Relaxed structures: LiCu4PAs2

Hydrostatic pressure was applied to LiCu4PAs2. The atoms and the lattice relaxed at each pressure.

LiCu4PAs2 (P4/mmm), unstable to distortion according to a learned potential, relaxed in PBEsol (GPAW):
{"group": "P4/mmm", "cell": {"a": 3.783, "c": 10.66}, "sites": [["As", "2h", 0.5, 0.5, 0.2681], ["Cu", "4i", 0, 0.5, 0.1272], ["Li", "1d", 0.5, 0.5, 0.5], ["P", "1a", 0, 0, 0]]}

LiCu4PAs2 (P4/mmm), at 4 GPa, relaxed in PBEsol (GPAW) (doubtful):
{"group": "P4/mmm", "cell": {"a": 3.67, "c": 10.603}, "sites": [["As", "2h", 0.5, 0.5, 0.2757], ["Cu", "4i", 0, 0.5, 0.1302], ["Li", "1d", 0.5, 0.5, 0.5], ["P", "1a", 0, 0, 0]]}

LiCu4PAs2 (P4/mmm), at 8 GPa, relaxed in PBEsol (GPAW):
{"group": "P4/mmm", "cell": {"a": 3.403, "c": 11.239}, "sites": [["As", "2h", 0.5, 0.5, 0.2936], ["Cu", "4i", 0, 0.5, 0.1414], ["Li", "1d", 0.5, 0.5, 0.5], ["P", "1a", 0, 0, 0]]}

LiCu4PAs2 (P4/mmm), at 12 GPa, relaxed in PBEsol (GPAW):
{"group": "P4/mmm", "cell": {"a": 3.352, "c": 11.165}, "sites": [["As", "2h", 0.5, 0.5, 0.2966], ["Cu", "4i", 0, 0.5, 0.1428], ["Li", "1d", 0.5, 0.5, 0.5], ["P", "1a", 0, 0, 0]]}

LiCu4PAs2 (P4/mmm), at 16 GPa, relaxed in PBEsol (GPAW):
{"group": "P4/mmm", "cell": {"a": 3.305, "c": 11.11}, "sites": [["As", "2h", 0.5, 0.5, 0.2993], ["Cu", "4i", 0, 0.5, 0.1439], ["Li", "1d", 0.5, 0.5, 0.5], ["P", "1a", 0, 0, 0]]}
